Relaxed structures: R-3m SrZrN2(10-14) on Fm-3m Rb2PbCl6(110)

3 cells of SrZrN2(10-14) on 1 of Rb2PbCl6(110), with [20-2-1] along [1-10]; the film is strained by +1.3% and +0.3% in the plane and −0.1% along its normal. The learned potential PET-MAD placed the film on the substrate, for up to three pairs of terminations. DFT then relaxed up to 6 Å on each side of the interface, with the rest of the substrate held and the rest of the film rigid, and the same atoms of each slab alone.

The interface (42 Cl, 60 N, 7 Pb, 14 Rb, 30 Sr and 30 Zr atoms), relaxed in r2SCAN+rVV10:
183
Lattice="7.1708 0 0 0 10.141 0 0 0 64" pbc="T T F"
Cl 5.288 0.001 6.949
Cl 1.875 10.137 6.952
Pb 7.167 -0.001 8.602
Cl 0 2.538 8.706
Cl 7.161 7.599 8.708
Rb 3.583 2.333 8.895
Rb 3.583 7.805 8.891
Cl 1.818 5.074 10.44
Cl 5.345 5.066 10.435
Cl 5.423 0.001 10.494
Cl 1.743 10.139 10.493
Cl 3.578 2.534 12.296
Rb 7.17 2.511 12.275
Pb 3.586 5.071 12.274
Rb 0.001 7.626 12.275
Cl 3.59 7.607 12.296
Cl 1.791 0 14.067
Cl 5.379 0 14.067
Cl 1.794 5.071 14.064
Cl 5.377 5.071 14.064
Pb 0 0 15.858
Cl 0 2.533 15.858
Rb 3.585 2.535 15.858
Cl 0 7.608 15.858
Rb 3.585 7.606 15.858
Cl 1.791 0 17.65
Cl 5.379 0 17.65
Cl 1.794 5.071 17.652
Cl 5.377 5.071 17.652
Rb 0 2.535 19.444
Cl 3.585 2.537 19.444
Pb 3.585 5.071 19.444
Rb 0 7.606 19.444
Cl 3.585 7.604 19.444
Cl 1.791 0 21.238
Cl 5.379 0 21.238
Cl 1.794 5.071 21.235
Cl 5.377 5.071 21.235
Pb 0 0 23.029
Cl 0 2.533 23.029
Rb 3.585 2.535 23.029
Cl 0 7.608 23.029
Rb 3.585 7.606 23.029
Cl 1.791 0 24.82
Cl 5.379 0 24.82
Cl 1.794 5.071 24.823
Cl 5.377 5.071 24.823
Rb 7.096 7.631 26.492
Cl 3.509 7.658 26.542
Pb 3.587 5.102 26.613
Rb 0.071 2.384 26.676
Cl 3.658 2.563 26.717
Cl 1.746 5.112 28.441
Cl 5.407 5.243 28.416
Cl 5.697 9.906 28.754
Cl 1.893 0.539 29.117
Rb 3.316 7.785 29.828
Rb 3.722 2.936 30.152
Pb 7.108 0.073 30.98
Cl 4.563 5.822 31.998
Cl 4.442 9.711 32.084
Cl 6.178 2.609 32.159
Cl 0.654 7.723 32.361
Sr 5.065 7.74 34.124
Sr 5.036 4.376 34.374
Sr 5.004 1.043 34.489
N 2.804 2.732 34.908
N 2.743 6.133 34.935
N 2.735 9.487 34.94
Zr 1.397 7.811 34.997
Zr 1.373 4.43 35.14
Zr 1.366 1.05 35.151
N 6.953 6.041 35.192
N 6.954 9.56 35.178
N 7.023 2.736 35.251
N 1.303 1.033 37.236
N 1.307 4.44 37.231
N 1.244 7.806 37.203
Sr 3.397 2.739 37.331
Sr 3.417 6.134 37.291
Zr 6.864 6.138 37.322
Sr 3.406 9.463 37.301
Zr 6.859 9.458 37.323
Zr 6.837 2.733 37.361
N 5.374 1.049 37.556
N 5.381 4.412 37.571
N 5.395 7.802 37.579
N 6.829 2.734 39.639
N 6.829 6.114 39.639
N 6.829 9.494 39.639
Sr 1.704 1.048 39.799
Zr 5.298 1.03 39.788
Sr 1.704 4.429 39.799
Zr 5.298 4.41 39.788
Sr 1.704 7.809 39.799
Zr 5.298 7.79 39.788
N 3.744 2.752 39.958
N 3.744 6.133 39.958
N 3.744 9.513 39.958
N 5.202 1.044 42.073
N 5.202 4.424 42.073
N 5.202 7.804 42.073
Sr 0.077 2.738 42.233
Zr 3.671 2.72 42.221
Sr 0.077 6.119 42.233
Zr 3.671 6.1 42.221
Sr 0.077 9.499 42.233
Zr 3.671 9.481 42.221
N 2.118 1.062 42.392
N 2.118 4.442 42.392
N 2.118 7.823 42.392
N 3.576 2.734 44.507
N 3.576 6.114 44.507
N 3.576 9.494 44.507
Zr 2.045 1.03 44.656
Sr 5.622 1.048 44.667
Zr 2.045 4.41 44.656
Sr 5.622 4.429 44.667
Zr 2.045 7.79 44.656
Sr 5.622 7.809 44.667
N 0.491 2.752 44.826
N 0.491 6.133 44.826
N 0.491 9.513 44.826
N 1.95 1.044 46.941
N 1.95 4.424 46.941
N 1.95 7.804 46.941
Zr 0.419 2.72 47.09
Sr 3.996 2.738 47.101
Zr 0.419 6.1 47.09
Sr 3.996 6.119 47.101
Zr 0.419 9.481 47.09
Sr 3.996 9.499 47.101
N 6.036 1.062 47.26
N 6.036 4.442 47.26
N 6.036 7.823 47.26
N 0.324 2.734 49.375
N 0.324 6.114 49.375
N 0.324 9.494 49.375
Sr 2.37 1.048 49.535
Zr 5.964 1.03 49.523
Sr 2.37 4.429 49.535
Zr 5.964 4.41 49.523
Sr 2.37 7.809 49.535
Zr 5.964 7.79 49.523
N 4.41 2.752 49.694
N 4.41 6.133 49.694
N 4.41 9.513 49.694
N 5.869 1.044 51.809
N 5.869 4.424 51.809
N 5.869 7.804 51.809
Sr 0.744 2.738 51.969
Zr 4.338 2.72 51.958
Sr 0.744 6.119 51.969
Zr 4.338 6.1 51.958
Sr 0.744 9.499 51.969
Zr 4.338 9.481 51.958
N 2.784 1.062 52.128
N 2.784 4.442 52.128
N 2.784 7.823 52.128
N 4.239 2.737 54.257
N 4.239 6.118 54.257
N 4.239 9.498 54.257
Zr 2.768 1.045 54.407
Sr 6.24 1.043 54.373
Zr 2.768 4.425 54.407
Sr 6.24 4.423 54.373
Zr 2.768 7.806 54.407
Sr 6.24 7.803 54.373
N 1.141 2.739 54.526
N 1.141 6.12 54.526
N 1.141 9.5 54.526
N 2.602 1.046 56.599
Zr 1.015 2.735 56.602
N 2.602 4.427 56.599
Zr 1.015 6.115 56.602
N 2.602 7.807 56.599
Zr 1.015 9.495 56.602
N 6.736 1.043 56.807
N 6.736 4.423 56.807
N 6.736 7.803 56.807
Sr 4.602 2.734 57.017
Sr 4.602 6.114 57.017
Sr 4.602 9.494 57.017

The strained slab of R-3m SrZrN2(10-14) alone (60 N, 30 Sr and 30 Zr atoms), relaxed in r2SCAN+rVV10:
120
Lattice="7.1708 0 0 0 10.141 0 0 0 35.84" pbc="T T F"
Sr 5.035 1.044 6.778
Sr 5.033 4.425 6.778
Sr 5.034 7.805 6.778
N 2.862 2.736 6.983
N 2.862 6.116 6.983
N 2.862 9.497 6.983
Zr 1.435 1.039 7.19
N 7.002 2.737 7.197
Zr 1.433 4.419 7.19
N 7.002 6.117 7.198
Zr 1.434 7.8 7.19
N 7.002 9.497 7.197
N 1.299 1.041 9.262
N 1.299 4.422 9.262
N 1.299 7.802 9.262
Sr 3.384 2.73 9.416
Zr 6.857 2.734 9.379
Sr 3.384 6.111 9.416
Zr 6.857 6.114 9.379
Sr 3.384 9.491 9.416
Zr 6.857 9.495 9.379
N 5.386 1.042 9.536
N 5.385 4.422 9.536
N 5.385 7.803 9.536
N 6.825 2.736 11.676
N 6.825 6.117 11.676
N 6.825 9.497 11.676
Zr 5.293 1.032 11.825
Sr 1.7 1.051 11.836
Sr 1.7 4.431 11.836
Zr 5.293 4.413 11.825
Sr 1.7 7.812 11.836
Zr 5.293 7.793 11.825
N 3.74 2.755 11.995
N 3.74 6.135 11.995
N 3.74 9.516 11.995
N 5.198 1.046 14.11
N 5.198 4.426 14.11
N 5.198 7.807 14.11
Sr 0.073 2.741 14.27
Zr 3.667 2.723 14.259
Sr 0.073 6.122 14.27
Zr 3.667 6.103 14.259
Sr 0.073 9.502 14.27
Zr 3.667 9.483 14.259
N 2.114 1.065 14.429
N 2.114 4.445 14.429
N 2.114 7.825 14.429
N 3.572 2.736 16.544
N 3.572 6.117 16.544
N 3.572 9.497 16.544
Zr 2.041 1.032 16.693
Sr 5.618 1.051 16.704
Zr 2.041 4.413 16.693
Sr 5.618 4.431 16.704
Zr 2.041 7.793 16.693
Sr 5.618 7.812 16.704
N 0.487 2.755 16.863
N 0.487 6.135 16.863
N 0.487 9.516 16.863
N 1.946 1.046 18.978
N 1.946 4.426 18.978
N 1.946 7.807 18.978
Zr 0.415 2.723 19.127
Sr 3.992 2.741 19.138
Zr 0.415 6.103 19.127
Sr 3.992 6.122 19.138
Zr 0.415 9.483 19.127
Sr 3.992 9.502 19.138
N 6.032 1.065 19.297
N 6.032 4.445 19.297
N 6.032 7.825 19.297
N 0.32 2.736 21.412
N 0.32 6.117 21.412
N 0.32 9.497 21.412
Zr 5.96 1.032 21.561
Sr 2.366 1.051 21.572
Sr 2.366 4.431 21.572
Zr 5.96 4.413 21.561
Sr 2.366 7.812 21.572
Zr 5.96 7.793 21.561
N 4.406 2.755 21.731
N 4.406 6.135 21.731
N 4.406 9.516 21.731
N 5.864 1.046 23.846
N 5.864 4.426 23.846
N 5.864 7.807 23.846
Sr 0.74 2.741 24.006
Zr 4.333 2.723 23.995
Sr 0.74 6.122 24.006
Zr 4.333 6.103 23.995
Sr 0.74 9.502 24.006
Zr 4.333 9.483 23.995
N 2.78 1.065 24.165
N 2.78 4.445 24.165
N 2.78 7.825 24.165
N 4.234 2.74 26.294
N 4.234 6.12 26.294
N 4.234 9.501 26.294
Zr 2.764 1.048 26.444
Sr 6.237 1.045 26.41
Zr 2.764 4.428 26.444
Sr 6.237 4.426 26.41
Zr 2.764 7.808 26.444
Sr 6.237 7.806 26.41
N 1.137 2.742 26.564
N 1.137 6.122 26.564
N 1.137 9.503 26.564
N 2.598 1.049 28.636
Zr 1.011 2.737 28.639
N 2.598 4.429 28.636
Zr 1.011 6.118 28.639
N 2.598 7.81 28.636
Zr 1.011 9.498 28.639
N 6.732 1.045 28.845
N 6.732 4.426 28.845
N 6.732 7.806 28.845
Sr 4.598 2.736 29.055
Sr 4.598 6.117 29.055
Sr 4.598 9.497 29.055
